Relaxed structures: I4/mmm Rb2CaH4(001) on P63/mmc MoTe2(0001)

5 cells of Rb2CaH4(001) on 9 of MoTe2(0001), with [1-10] along [1-100]; the film is strained by +1.2% and −2.6% in the plane and +0.4% along its normal. The learned potential PET-MAD placed the film on the substrate, for up to three pairs of terminations. DFT then relaxed up to 6 Å on each side of the interface, with the rest of the substrate held and the rest of the film rigid, and the same atoms of each slab alone.

The interface (15 Ca, 60 H, 36 Mo, 30 Rb and 72 Te atoms), relaxed in r2SCAN+rVV10:
213
Lattice="0 6.1415 0 -15.9562 -3.0708 0 0 0 61.44" pbc="T T F"
Te -14.188 -2.047 6.97
Te -10.642 -2.047 6.97
Te -12.415 1.024 6.97
Te -8.87 1.024 6.97
Te -5.324 1.024 6.97
Te -1.778 1.024 6.97
Te -7.097 4.094 6.97
Te -3.551 4.094 6.97
Te -0.005 4.094 6.97
Mo -12.417 -1.023 8.76
Mo -8.871 -1.023 8.76
Mo -5.326 -1.023 8.76
Mo -14.19 2.048 8.76
Mo -10.644 2.048 8.76
Mo -7.099 2.048 8.76
Mo -3.553 2.048 8.76
Mo -0.007 2.048 8.76
Mo -1.78 5.119 8.76
Te -14.189 -2.047 10.553
Te -10.643 -2.047 10.553
Te -12.416 1.023 10.553
Te -8.87 1.024 10.553
Te -5.325 1.024 10.553
Te -1.779 1.024 10.553
Te -7.098 4.094 10.553
Te -3.552 4.094 10.553
Te -0.006 4.094 10.553
Te -12.41 -1.024 14.031
Te -8.865 -1.024 14.031
Te -5.319 -1.024 14.031
Te -14.183 2.047 14.031
Te -10.638 2.047 14.031
Te -7.092 2.047 14.031
Te -3.546 2.047 14.031
Te 0 2.047 14.031
Te -1.773 5.118 14.031
Mo -14.183 -2.047 15.827
Mo -10.638 -2.047 15.827
Mo -12.41 1.024 15.827
Mo -8.865 1.024 15.827
Mo -5.319 1.024 15.827
Mo -1.773 1.024 15.827
Mo -7.092 4.094 15.827
Mo -3.546 4.094 15.827
Mo 0 4.094 15.827
Te -12.41 -1.024 17.622
Te -8.865 -1.024 17.622
Te -5.319 -1.024 17.622
Te -14.183 2.047 17.622
Te -10.638 2.047 17.622
Te -7.092 2.047 17.622
Te -3.546 2.047 17.622
Te 0 2.047 17.622
Te -1.773 5.118 17.622
Te -14.183 -2.047 21.151
Te -10.638 -2.047 21.151
Te -12.41 1.024 21.151
Te -8.865 1.024 21.151
Te -5.319 1.024 21.151
Te -1.773 1.024 21.151
Te -7.092 4.094 21.151
Te -3.546 4.094 21.151
Te 0 4.094 21.151
Mo -12.41 -1.024 22.946
Mo -8.865 -1.024 22.946
Mo -5.319 -1.024 22.946
Mo -14.183 2.047 22.946
Mo -10.638 2.047 22.946
Mo -7.092 2.047 22.946
Mo -3.546 2.047 22.946
Mo 0 2.047 22.946
Mo -1.773 5.118 22.946
Te -14.183 -2.047 24.742
Te -10.638 -2.047 24.742
Te -12.41 1.024 24.742
Te -8.865 1.024 24.742
Te -5.319 1.024 24.742
Te -1.773 1.024 24.742
Te -7.092 4.094 24.742
Te -3.546 4.094 24.742
Te 0 4.094 24.742
Te -15.948 -1.045 28.239
Te -12.401 -1.044 28.24
Te -8.858 -1.046 28.24
Te -14.171 2.026 28.244
Te -10.623 2.025 28.241
Te -7.08 2.026 28.24
Te -3.533 2.026 28.239
Te -5.31 5.097 28.244
Te -1.763 5.095 28.243
Mo -14.176 -2.063 30.033
Mo -15.946 0.998 30.035
Mo -12.394 1.001 30.034
Mo -8.85 0.999 30.035
Mo -5.304 1.007 30.033
Mo -1.762 1.002 30.035
Mo -10.631 4.071 30.035
Mo -7.087 4.072 30.034
Mo -3.536 4.069 30.035
Te -15.952 -1.046 31.832
Te -12.401 -1.048 31.828
Te -8.863 -1.043 31.827
Te -14.169 2.022 31.818
Te -10.617 2.028 31.827
Te -7.079 2.022 31.827
Te -3.529 2.025 31.832
Te -5.312 5.092 31.819
Te -1.763 5.101 31.823
H -14.494 0.456 35.134
H -8.113 0.476 35.131
H -1.733 0.491 35.131
H -11.308 3.548 35.132
H -4.923 3.527 35.134
Rb -14.491 -2.575 35.241
Rb -11.312 0.465 35.249
Rb -4.925 0.492 35.241
Rb -8.112 3.538 35.248
Rb -1.734 3.521 35.252
H -12.903 -1.067 37.431
H -9.709 -1.069 37.429
H -6.52 -1.067 37.426
Ca -14.498 0.471 37.428
Ca -8.115 0.468 37.427
Ca -1.733 0.467 37.426
H -12.901 2.003 37.427
H -9.712 2.002 37.429
H -6.52 2.004 37.431
H -3.33 2.002 37.434
H -0.137 2.003 37.433
Ca -11.306 3.539 37.428
Ca -4.924 3.541 37.428
H -3.326 5.072 37.425
H -0.138 5.074 37.425
Rb -14.498 -2.603 39.607
Rb -11.307 0.468 39.607
Rb -4.924 0.468 39.607
Rb -8.115 3.539 39.607
Rb -1.733 3.538 39.607
H -14.498 0.468 39.731
H -8.115 0.468 39.731
H -1.733 0.468 39.731
H -11.307 3.538 39.731
H -4.924 3.539 39.731
H -14.498 -2.603 42.495
H -11.307 0.468 42.495
H -4.924 0.468 42.495
H -8.115 3.539 42.495
H -1.733 3.538 42.495
Rb -14.498 0.468 42.618
Rb -8.115 0.468 42.618
Rb -1.733 0.468 42.618
Rb -11.307 3.538 42.618
Rb -4.924 3.539 42.618
Ca -14.498 -2.603 44.805
H -12.902 -1.068 44.805
H -9.711 -1.068 44.805
H -6.52 -1.068 44.805
Ca -11.307 0.468 44.805
Ca -4.924 0.468 44.805
H -12.902 2.003 44.805
H -9.711 2.003 44.805
H -6.52 2.003 44.805
H -3.329 2.003 44.805
H -0.137 2.003 44.805
Ca -8.115 3.539 44.805
Ca -1.733 3.538 44.805
H -3.329 5.074 44.805
H -0.137 5.074 44.805
Rb -14.498 0.468 46.992
Rb -8.115 0.468 46.992
Rb -1.733 0.468 46.992
Rb -11.307 3.538 46.992
Rb -4.924 3.539 46.992
H -14.498 -2.603 47.116
H -11.307 0.468 47.116
H -4.924 0.468 47.116
H -8.115 3.539 47.116
H -1.733 3.538 47.116
H -14.498 0.468 49.879
H -8.115 0.468 49.879
H -1.733 0.468 49.879
H -11.307 3.538 49.879
H -4.924 3.539 49.879
Rb -14.498 -2.603 50.003
Rb -11.307 0.468 50.003
Rb -4.924 0.468 50.003
Rb -8.115 3.539 50.003
Rb -1.733 3.538 50.003
H -12.905 -1.066 52.166
H -9.708 -1.063 52.167
H -6.523 -1.066 52.166
Ca -14.496 0.472 52.186
Ca -8.113 0.472 52.186
Ca -1.731 0.472 52.186
H -12.899 2.008 52.167
H -9.714 2.005 52.166
H -6.517 2.008 52.167
H -3.332 2.005 52.166
H -0.134 2.008 52.167
Ca -11.305 3.543 52.186
Ca -4.922 3.543 52.186
H -3.325 5.079 52.167
H -0.14 5.076 52.166
Rb -14.497 -2.609 54.381
Rb -11.306 0.462 54.381
Rb -4.923 0.462 54.381
Rb -8.114 3.533 54.381
Rb -1.732 3.533 54.381
H -14.489 0.462 54.478
H -8.107 0.462 54.478
H -1.724 0.462 54.478
H -11.298 3.533 54.478
H -4.915 3.533 54.478

The strained slab of I4/mmm Rb2CaH4(001) alone (15 Ca, 60 H and 30 Rb atoms), relaxed in r2SCAN+rVV10:
105
Lattice="0 6.1415 0 -15.9562 -3.0708 0 0 0 33.6" pbc="T T F"
H -14.498 0.455 7.122
H -8.115 0.455 7.122
H -1.733 0.455 7.122
H -11.307 3.526 7.122
H -4.924 3.526 7.122
Rb -14.499 -2.615 7.226
Rb -11.308 0.456 7.226
Rb -4.926 0.456 7.226
Rb -8.117 3.526 7.226
Rb -1.734 3.526 7.226
H -12.904 -1.079 9.421
H -9.712 -1.079 9.421
H -6.522 -1.079 9.421
Ca -14.499 0.457 9.423
Ca -8.117 0.457 9.423
Ca -1.735 0.457 9.423
H -12.904 1.992 9.421
H -9.713 1.992 9.421
H -6.521 1.992 9.421
H -3.331 1.992 9.421
H -0.139 1.992 9.421
Ca -11.308 3.528 9.423
Ca -4.926 3.528 9.423
H -3.33 5.063 9.421
H -0.139 5.062 9.421
Rb -14.499 -2.614 11.602
Rb -11.308 0.457 11.602
Rb -4.926 0.457 11.602
Rb -8.117 3.528 11.602
Rb -1.734 3.528 11.602
H -14.499 0.457 11.726
H -8.117 0.457 11.726
H -1.734 0.457 11.726
H -11.308 3.528 11.726
H -4.926 3.528 11.726
H -14.499 -2.614 14.489
H -11.308 0.457 14.489
H -4.926 0.457 14.489
H -8.117 3.528 14.489
H -1.734 3.528 14.489
Rb -14.499 0.457 14.613
Rb -8.117 0.457 14.613
Rb -1.734 0.457 14.613
Rb -11.308 3.528 14.613
Rb -4.926 3.528 14.613
Ca -14.499 -2.614 16.8
H -12.904 -1.079 16.8
H -9.713 -1.079 16.8
H -6.521 -1.079 16.8
Ca -11.308 0.457 16.8
Ca -4.926 0.457 16.8
H -12.904 1.992 16.8
H -9.713 1.992 16.8
H -6.521 1.992 16.8
H -3.33 1.992 16.8
H -0.139 1.992 16.8
Ca -8.117 3.528 16.8
Ca -1.734 3.528 16.8
H -3.33 5.063 16.8
H -0.139 5.063 16.8
Rb -14.499 0.457 18.987
Rb -8.117 0.457 18.987
Rb -1.734 0.457 18.987
Rb -11.308 3.528 18.987
Rb -4.926 3.528 18.987
H -14.499 -2.614 19.11
H -11.308 0.457 19.11
H -4.926 0.457 19.11
H -8.117 3.528 19.11
H -1.734 3.528 19.11
H -14.499 0.457 21.874
H -8.117 0.457 21.874
H -1.734 0.457 21.874
H -11.308 3.528 21.874
H -4.926 3.528 21.874
Rb -14.499 -2.614 21.998
Rb -11.308 0.457 21.998
Rb -4.926 0.457 21.998
Rb -8.117 3.528 21.998
Rb -1.734 3.528 21.998
H -12.907 -1.077 24.161
H -9.709 -1.073 24.162
H -6.524 -1.077 24.161
Ca -14.497 0.461 24.181
Ca -8.115 0.461 24.181
Ca -1.732 0.461 24.181
H -12.901 1.997 24.162
H -9.716 1.994 24.161
H -6.518 1.997 24.162
H -3.333 1.994 24.161
H -0.136 1.997 24.162
Ca -11.306 3.532 24.181
Ca -4.924 3.532 24.181
H -3.327 5.068 24.162
H -0.142 5.065 24.161
Rb -14.498 -2.62 26.376
Rb -11.307 0.451 26.376
Rb -4.925 0.451 26.376
Rb -8.116 3.522 26.376
Rb -1.733 3.522 26.376
H -14.49 0.451 26.473
H -8.108 0.451 26.473
H -1.726 0.451 26.473
H -11.299 3.522 26.473
H -4.917 3.522 26.473
